Relaxed structures: Pnnm In4Se3(010) on Fm-3m LiF(100)

1 cell of In4Se3(010) on 6 of LiF(100), with [001] along [001]; the film is strained by −2.9% and −3.8% in the plane and +4.1% along its normal. The learned potential PET-MAD placed the film on the substrate, for up to three pairs of terminations. DFT then relaxed up to 6 Å on each side of the interface, with the rest of the substrate held and the rest of the film rigid, and the same atoms of each slab alone.

The interface (54 F, 24 In, 54 Li and 18 Se atoms), relaxed in r2SCAN+rVV10:
150
Lattice="2.8046 2.8046 0 -8.4139 8.4139 0 0 0 60.48" pbc="T T F"
F -1.398 1.402 7.721
F -4.202 4.207 7.721
F -1.398 4.207 7.721
F -7.007 7.011 7.721
F -4.202 7.011 7.721
F -7.007 9.816 7.721
Li -2.803 2.803 7.804
Li 0.002 2.803 7.804
Li -5.608 5.607 7.804
Li -2.803 5.607 7.804
Li -8.412 8.412 7.804
Li -5.608 8.412 7.804
Li -1.398 1.404 9.737
F -2.802 2.804 9.748
F 0.003 2.804 9.748
Li -4.203 4.209 9.737
Li -1.398 4.209 9.737
F -5.607 5.609 9.748
F -2.802 5.609 9.748
Li -7.007 7.013 9.737
Li -4.203 7.013 9.737
F -8.411 8.413 9.748
F -5.607 8.413 9.748
Li -7.007 9.818 9.737
Li 0 0 11.737
F -1.402 1.402 11.737
F 1.402 1.402 11.737
Li -2.805 2.805 11.737
Li 0 2.805 11.737
F -4.207 4.207 11.737
F -1.402 4.207 11.737
Li -5.609 5.609 11.737
Li -2.805 5.609 11.737
F -7.012 7.012 11.737
F -4.207 7.012 11.737
Li -5.609 8.414 11.737
F 0 0 13.72
Li -1.402 1.402 13.72
Li 1.402 1.402 13.72
F -2.805 2.805 13.72
F 0 2.805 13.72
Li -4.207 4.207 13.72
Li -1.402 4.207 13.72
F -5.609 5.609 13.72
F -2.805 5.609 13.72
Li -7.012 7.012 13.72
Li -4.207 7.012 13.72
F -5.609 8.414 13.72
Li 0 0 15.703
F -1.402 1.402 15.703
F 1.402 1.402 15.703
Li -2.805 2.805 15.703
Li 0 2.805 15.703
F -4.207 4.207 15.703
F -1.402 4.207 15.703
Li -5.609 5.609 15.703
Li -2.805 5.609 15.703
F -7.012 7.012 15.703
F -4.207 7.012 15.703
Li -5.609 8.414 15.703
F 0 0 17.687
Li -1.402 1.402 17.687
Li 1.402 1.402 17.687
F -2.805 2.805 17.687
F 0 2.805 17.687
Li -4.207 4.207 17.687
Li -1.402 4.207 17.687
F -5.609 5.609 17.687
F -2.805 5.609 17.687
Li -7.012 7.012 17.687
Li -4.207 7.012 17.687
F -5.609 8.414 17.687
F 1.402 1.401 19.678
Li -0.008 2.809 19.677
Li 2.8 2.807 19.668
F -1.403 4.207 19.675
F 1.403 4.205 19.676
Li -2.807 5.609 19.677
Li -0.004 5.61 19.677
F -4.212 7.016 19.678
F -1.406 7.015 19.676
Li -5.61 8.412 19.673
Li -2.806 8.413 19.677
F -4.209 9.818 19.678
Li 1.393 1.411 21.648
F 0.005 2.797 21.667
Li -1.405 4.208 21.676
Li 1.39 4.215 21.682
F -2.814 5.617 21.659
F -0.005 5.613 21.655
Li -4.205 7.008 21.675
Li -1.403 7.01 21.678
F -5.617 8.42 21.671
F -2.812 8.42 21.67
Li -4.209 9.816 21.675
F -5.609 11.215 21.667
Li 2.787 2.817 23.585
F -1.42 4.223 23.633
Li -2.805 5.606 23.623
Li -0.007 5.613 23.635
Li -5.591 8.392 23.612
Li -2.8 8.407 23.632
Li -0.034 2.832 23.679
F 1.401 4.203 23.655
F -4.212 7.014 23.679
F -1.409 7.017 23.679
F -7.008 9.809 23.742
F -4.215 9.822 23.693
Se -0.244 2.966 26.571
In -6.629 9.361 26.692
In 1.068 4.459 28.258
Se -5.506 11.034 29.127
In 0.144 5.371 30.694
In -6.937 9.66 30.977
Se -3.067 8.599 31.152
Se -0.269 2.98 31.932
In -1.44 6.962 32.321
In -5.319 8.047 32.53
Se -2.713 5.428 34.101
In 0.786 4.66 34.408
Se -5.556 11.085 34.535
In -4.489 7.229 35.036
In -6.901 9.629 36.269
Se -3.034 8.58 36.769
In -3.755 3.784 36.889
Se -0.263 3.017 37.215
In -5.898 8.59 38.63
In 1.266 4.293 39.005
Se -2.65 5.368 39.338
Se -5.457 10.975 40.005
In -4.341 7.092 40.346
In -0.285 5.801 40.715
Se -3.066 8.62 42.138
In -6.564 9.389 42.449
Se -0.225 2.961 42.578
In -1.291 6.817 43.082
In 1.125 4.415 44.312
Se -2.752 5.472 44.814
In -4.829 7.471 44.924
Se -5.511 11.032 45.256
In 0.247 5.282 46.776
In 1.346 1.374 47.045
Se -3.133 8.637 47.39
Se -0.31 3.036 48.146
In -1.374 6.904 48.307
In -5.494 8.194 48.674
Se -2.745 5.466 50.156
In -4.58 7.3 51.133
In -0.983 6.509 52.514
Se -3.015 8.538 52.815

The strained slab of Pnnm In4Se3(010) alone (24 In and 18 Se atoms), relaxed in r2SCAN+rVV10:
42
Lattice="2.8046 2.8046 0 -8.4139 8.4139 0 0 0 40.32" pbc="T T F"
Se -0.263 2.958 7.022
In -6.659 9.358 7.345
In 1.006 4.494 8.699
Se -5.563 11.066 9.642
In 0.091 5.398 11.147
In -6.995 9.694 11.508
Se -3.114 8.627 11.654
Se -0.335 3.02 12.411
In -1.477 6.979 12.803
In -5.36 8.069 13.032
Se -2.737 5.432 14.586
In 0.762 4.664 14.894
Se -5.579 11.089 15.021
In -4.513 7.233 15.522
In -6.925 9.633 16.755
Se -3.058 8.584 17.255
In -3.779 3.788 17.375
Se -0.287 3.021 17.701
In -5.921 8.594 19.116
In 1.242 4.297 19.491
Se -2.674 5.372 19.824
Se -5.481 10.979 20.491
In -4.365 7.096 20.832
In -0.309 5.806 21.201
Se -3.09 8.624 22.624
In -6.588 9.393 22.935
Se -0.249 2.965 23.064
In -1.315 6.821 23.567
In 1.101 4.419 24.798
Se -2.776 5.476 25.3
In -4.853 7.475 25.41
Se -5.535 11.036 25.742
In 0.224 5.286 27.262
In 1.322 1.378 27.531
Se -3.156 8.641 27.876
Se -0.334 3.04 28.632
In -1.398 6.908 28.793
In -5.518 8.198 29.159
Se -2.769 5.47 30.642
In -4.604 7.304 31.619
In -1.006 6.513 33
Se -3.038 8.542 33.3
